Relaxed structures: P2/c ScTaO4(010) on I41/a BaWO4(101)

3 cells of ScTaO4(010) on 2 of BaWO4(101), with [10-1] along [11-1]; the film is strained by +4.7% and +0.1% in the plane and −2.5% along its normal. The learned potential PET-MAD placed the film on the substrate, for up to three pairs of terminations. DFT then relaxed up to 6 Å on each side of the interface, with the rest of the substrate held and the rest of the film rigid, and the same atoms of each slab alone.

The interface (16 Ba, 160 O, 24 Sc, 24 Ta and 16 W atoms), relaxed in r2SCAN+rVV10:
240
Lattice="-2.8045 6.8779 0 -8.4136 -6.8779 0 0 0 56" pbc="T T F"
O -6.673 -0.281 7.016
O -1.065 -0.281 7.016
Ba -8.337 1.78 7.13
Ba -2.728 1.78 7.13
O -4.987 -2.6 7.351
O -2.182 4.278 7.351
O -7.749 -3.771 7.911
O -4.944 3.107 7.911
W -5.565 -1.112 8.119
W -2.76 5.766 8.119
O -9.776 -0.011 8.386
O -4.167 -0.011 8.386
O -6.947 1.68 9.323
O -1.338 1.68 9.323
W -8.416 -4.022 9.525
W -5.611 2.856 9.525
O -6.338 -1.468 9.7
O -3.533 5.41 9.7
O -9.113 -2.562 10.278
O -3.504 -2.562 10.278
O -7.107 -4.632 10.575
O -4.302 2.246 10.575
Ba -8.409 -0.021 10.794
Ba -2.8 -0.021 10.794
Ba -5.609 -2.851 12.078
Ba -2.804 4.027 12.078
O -6.904 1.781 12.296
O -1.295 1.781 12.296
O -10.501 -0.281 12.583
O -4.892 -0.281 12.583
O -7.697 -1.322 13.048
O -2.088 -1.322 13.048
W -8.414 -5.718 13.358
W -5.609 1.16 13.358
O -7.118 -4.513 13.605
O -4.314 2.365 13.605
O -9.709 -2.912 14.392
O -4.1 -2.912 14.392
W -8.414 -1.707 14.639
W -2.804 -1.707 14.639
O -6.326 0.775 14.949
O -0.717 0.775 14.949
O -9.13 -0.266 15.414
O -3.521 -0.266 15.414
O -7.118 -2.328 15.701
O -4.314 4.55 15.701
Ba -5.609 -4.574 15.919
Ba -2.804 2.304 15.919
Ba -5.609 -0.564 17.2
Ba -2.804 6.314 17.2
O -9.709 -2.81 17.418
O -4.1 -2.81 17.418
O -7.697 -4.872 17.705
O -4.892 2.006 17.705
O -7.697 0.965 18.17
O -2.088 0.965 18.17
W -8.414 -3.431 18.48
W -5.609 3.447 18.48
O -7.118 -2.225 18.727
O -4.314 4.652 18.727
O -9.709 -0.625 19.514
O -4.1 -0.625 19.514
W -8.414 0.58 19.761
W -2.804 0.58 19.761
O -9.13 -3.816 20.071
O -6.326 3.062 20.071
O -6.326 -4.857 20.536
O -3.521 2.021 20.536
O -7.118 -0.041 20.823
O -1.509 -0.041 20.823
Ba -5.609 -2.287 21.041
Ba -2.804 4.591 21.041
Ba -8.445 -5.128 22.245
Ba -5.588 1.752 22.376
O -9.769 -0.527 22.56
O -4.246 -0.565 22.699
O -7.686 -2.541 22.76
O -4.946 4.321 22.797
O -1.989 3.205 23.441
O -4.719 -3.801 23.642
W -8.442 -1.145 23.589
W -2.839 -1.143 23.649
O -1.609 0.146 23.742
O -7.224 0.141 23.851
O -7.188 -4.997 24.517
O -3.982 1.761 24.87
W -5.789 -4.046 25.046
W -2.71 2.999 25.058
O -9.155 -1.492 25.165
O -3.42 -1.418 25.294
O -6.368 -2.47 25.519
O -3.529 4.485 25.46
Ba -0.066 0.061 25.851
Ba -5.615 -0.018 25.952
O -1.481 2.541 26.347
O -7.907 1.902 26.467
O -7.793 -3.02 28.107
O -5.105 -1.545 28.127
O -1.371 -0.667 28.123
O -9.982 0.643 28.107
O -5.943 1.443 28.172
O -3.393 2.983 28.151
Sc -1.351 3.271 28.376
Sc -8.016 1.266 28.487
Sc -3.222 -1.179 28.88
Ta -6.52 -2.256 29.187
Ta -4.665 2.255 29.254
Ta -2.803 6.775 29.305
O -7.571 -0.581 29.532
O -5.513 -3.986 29.627
O -10.193 -1.781 29.564
O -1.008 1.686 29.643
O -3.655 0.591 29.7
O -5.66 3.926 29.685
O -5.125 -1.746 30.816
O -1.382 -0.592 30.828
O -7.743 -2.798 30.856
O -9.931 0.479 30.861
O -5.984 1.744 30.905
O -3.37 2.795 30.911
Ta -8.836 -1.183 31.179
Ta -2.322 1.181 31.247
Ta -6.995 3.405 31.253
Sc -7.451 -4.598 31.988
Sc -5.567 -0.015 31.996
Sc -3.72 4.562 32.018
O -10.06 -2.048 32.344
O -7.643 -0.291 32.346
O -5.426 -4.326 32.398
O -3.517 0.272 32.409
O -1.073 2.004 32.399
O -5.775 4.28 32.407
O -7.731 -3.182 33.63
O -5.302 -1.435 33.63
O -1.187 -0.889 33.63
O -9.976 0.858 33.63
O -5.861 1.403 33.63
O -3.432 3.15 33.63
Sc -9.788 -3.456 34.009
Sc -3.244 -1.163 34.009
Sc -7.918 1.129 34.009
Ta -6.516 -2.308 34.8
Ta -11.19 -0.015 34.8
Ta -4.646 2.278 34.8
O -5.478 -3.99 35.173
O -10.153 -1.697 35.173
O -7.548 -0.626 35.179
O -3.609 0.596 35.173
O -1.004 1.667 35.179
O -5.678 3.959 35.179
O -7.819 -2.846 36.371
O -5.212 -1.773 36.37
O -1.276 -0.554 36.371
O -9.886 0.52 36.37
O -5.95 1.739 36.371
O -3.342 2.812 36.37
Ta -8.854 -1.163 36.747
Ta -2.31 1.129 36.747
Ta -6.984 3.422 36.747
Sc -7.454 -4.601 37.537
Sc -5.584 -0.016 37.537
Sc -3.714 4.569 37.537
O -5.394 -4.332 37.914
O -10.068 -2.039 37.914
O -7.639 -0.288 37.917
O -3.525 0.254 37.914
O -1.096 2.004 37.917
O -5.77 4.297 37.917
O -7.731 -3.182 39.164
O -5.302 -1.435 39.164
O -1.187 -0.889 39.164
O -9.976 0.858 39.164
O -5.861 1.403 39.164
O -3.432 3.15 39.164
Sc -9.788 -3.456 39.542
Sc -3.244 -1.163 39.542
Sc -7.918 1.129 39.542
Ta -6.516 -2.308 40.334
Ta -11.19 -0.015 40.334
Ta -4.646 2.278 40.334
O -5.478 -3.99 40.707
O -10.153 -1.697 40.707
O -7.548 -0.626 40.712
O -3.609 0.596 40.707
O -1.004 1.667 40.712
O -5.678 3.959 40.712
O -7.819 -2.846 41.904
O -5.212 -1.773 41.904
O -1.276 -0.554 41.904
O -9.886 0.52 41.904
O -5.95 1.739 41.904
O -3.342 2.812 41.904
Ta -8.854 -1.163 42.28
Ta -2.31 1.129 42.28
Ta -6.984 3.422 42.28
Sc -7.454 -4.601 43.07
Sc -5.584 -0.016 43.07
Sc -3.714 4.569 43.07
O -5.394 -4.332 43.448
O -10.068 -2.039 43.448
O -3.525 0.254 43.448
O -7.639 -0.288 43.451
O -1.096 2.004 43.451
O -5.77 4.297 43.451
O -7.746 -3.168 44.666
O -5.29 -1.45 44.667
O -1.202 -0.875 44.666
O -9.965 0.843 44.667
O -5.876 1.417 44.666
O -3.421 3.136 44.667
Sc -9.787 -3.455 45.1
Sc -3.244 -1.163 45.1
Sc -7.918 1.13 45.1
Ta -6.518 -2.306 45.813
Ta -11.193 -0.013 45.813
Ta -4.649 2.279 45.813
O -5.553 -3.999 46.248
O -10.228 -1.706 46.248
O -3.684 0.587 46.248
O -7.48 -0.618 46.254
O -0.936 1.674 46.254
O -5.61 3.967 46.254
O -7.915 -2.846 47.38
O -5.135 -1.777 47.381
O -1.371 -0.553 47.38
O -9.81 0.515 47.381
O -6.045 1.74 47.38
O -3.266 2.808 47.381
Ta -8.865 -1.169 47.912
Ta -2.321 1.124 47.912
Ta -6.995 3.417 47.912
Sc -7.468 -4.606 48.232
Sc -5.598 -0.021 48.232
Sc -3.729 4.564 48.232
O -5.598 -4.105 48.951
O -10.272 -1.812 48.951
O -7.462 -0.517 48.954
O -3.728 0.481 48.951
O -0.918 1.776 48.954
O -5.593 4.068 48.954

The strained slab of P2/c ScTaO4(010) alone (96 O, 24 Sc and 24 Ta atoms), relaxed in r2SCAN+rVV10:
144
Lattice="-2.8045 6.8779 0 -8.4136 -6.8779 0 0 0 34.56" pbc="T T F"
O -7.924 -2.962 6.869
O -5.127 -1.659 6.864
O -1.38 -0.669 6.869
O -9.801 0.634 6.864
O -6.055 1.623 6.87
O -3.257 2.926 6.864
Sc -9.802 -3.456 7.572
Sc -3.258 -1.163 7.572
Sc -7.933 1.129 7.572
Ta -6.524 -2.311 7.909
Ta -11.199 -0.018 7.909
Ta -4.655 2.274 7.909
O -5.564 -3.989 8.434
O -10.238 -1.696 8.434
O -7.479 -0.628 8.431
O -3.694 0.597 8.434
O -0.935 1.665 8.431
O -5.609 3.957 8.431
O -7.886 -2.849 9.575
O -5.143 -1.761 9.569
O -1.342 -0.557 9.575
O -9.817 0.532 9.568
O -6.016 1.736 9.575
O -3.274 2.825 9.569
Ta -8.854 -1.159 10
Ta -2.31 1.134 10
Ta -6.984 3.427 10
Sc -7.449 -4.598 10.723
Sc -5.58 -0.013 10.723
Sc -3.71 4.572 10.723
O -5.405 -4.313 11.148
O -10.08 -2.02 11.148
O -7.626 -0.3 11.149
O -3.536 0.272 11.149
O -1.082 1.993 11.149
O -5.757 4.285 11.149
O -7.73 -3.18 12.371
O -5.301 -1.433 12.371
O -1.186 -0.887 12.371
O -9.975 0.86 12.371
O -5.86 1.406 12.371
O -3.431 3.152 12.371
Sc -9.787 -3.453 12.75
Sc -3.243 -1.161 12.75
Sc -7.917 1.132 12.75
Ta -6.515 -2.305 13.541
Ta -11.189 -0.013 13.541
Ta -4.645 2.28 13.541
O -5.477 -3.987 13.914
O -10.152 -1.695 13.914
O -7.546 -0.623 13.92
O -3.608 0.598 13.914
O -1.003 1.669 13.92
O -5.677 3.962 13.92
O -7.818 -2.844 15.111
O -5.211 -1.771 15.111
O -1.274 -0.552 15.111
O -9.885 0.522 15.111
O -5.949 1.741 15.111
O -3.341 2.815 15.111
Ta -8.853 -1.161 15.487
Ta -2.309 1.132 15.487
Ta -6.983 3.424 15.487
Sc -7.453 -4.599 16.278
Sc -5.583 -0.013 16.278
Sc -3.713 4.572 16.278
O -5.393 -4.329 16.655
O -10.067 -2.037 16.655
O -7.638 -0.286 16.658
O -3.523 0.256 16.655
O -1.095 2.006 16.658
O -5.769 4.299 16.658
O -7.73 -3.18 17.904
O -5.301 -1.433 17.905
O -1.186 -0.887 17.904
O -9.975 0.86 17.905
O -5.86 1.406 17.904
O -3.431 3.152 17.905
Sc -9.787 -3.453 18.283
Sc -3.243 -1.161 18.283
Sc -7.917 1.132 18.283
Ta -6.515 -2.305 19.074
Ta -11.189 -0.013 19.074
Ta -4.645 2.28 19.074
O -5.477 -3.987 19.448
O -10.152 -1.695 19.448
O -3.608 0.598 19.448
O -7.546 -0.623 19.453
O -1.003 1.669 19.453
O -5.677 3.962 19.453
O -7.818 -2.844 20.645
O -5.211 -1.771 20.644
O -1.274 -0.552 20.645
O -9.885 0.522 20.644
O -5.949 1.741 20.645
O -3.341 2.815 20.644
Ta -8.853 -1.161 21.021
Ta -2.309 1.132 21.021
Ta -6.983 3.424 21.021
Sc -7.453 -4.599 21.811
Sc -5.583 -0.013 21.811
Sc -3.713 4.572 21.811
O -5.393 -4.329 22.189
O -10.067 -2.037 22.189
O -7.638 -0.286 22.192
O -3.523 0.256 22.189
O -1.095 2.006 22.192
O -5.769 4.299 22.192
O -7.745 -3.166 23.407
O -5.289 -1.447 23.407
O -1.201 -0.873 23.407
O -9.963 0.845 23.407
O -5.875 1.42 23.407
O -3.42 3.138 23.407
Sc -9.786 -3.453 23.841
Sc -3.243 -1.16 23.841
Sc -7.917 1.132 23.841
Ta -6.517 -2.304 24.554
Ta -11.191 -0.011 24.554
Ta -4.648 2.282 24.554
O -5.552 -3.997 24.988
O -10.226 -1.704 24.988
O -7.479 -0.616 24.994
O -3.683 0.589 24.988
O -0.935 1.677 24.994
O -5.609 3.969 24.994
O -7.914 -2.843 26.12
O -5.134 -1.775 26.122
O -1.37 -0.551 26.12
O -9.809 0.517 26.122
O -6.044 1.742 26.12
O -3.265 2.81 26.122
Ta -8.864 -1.166 26.653
Ta -2.32 1.126 26.653
Ta -6.994 3.419 26.653
Sc -7.467 -4.604 26.973
Sc -5.597 -0.018 26.973
Sc -3.728 4.567 26.973
O -5.597 -4.102 27.692
O -10.271 -1.81 27.692
O -7.461 -0.515 27.695
O -3.727 0.483 27.692
O -0.917 1.778 27.695
O -5.592 4.071 27.695
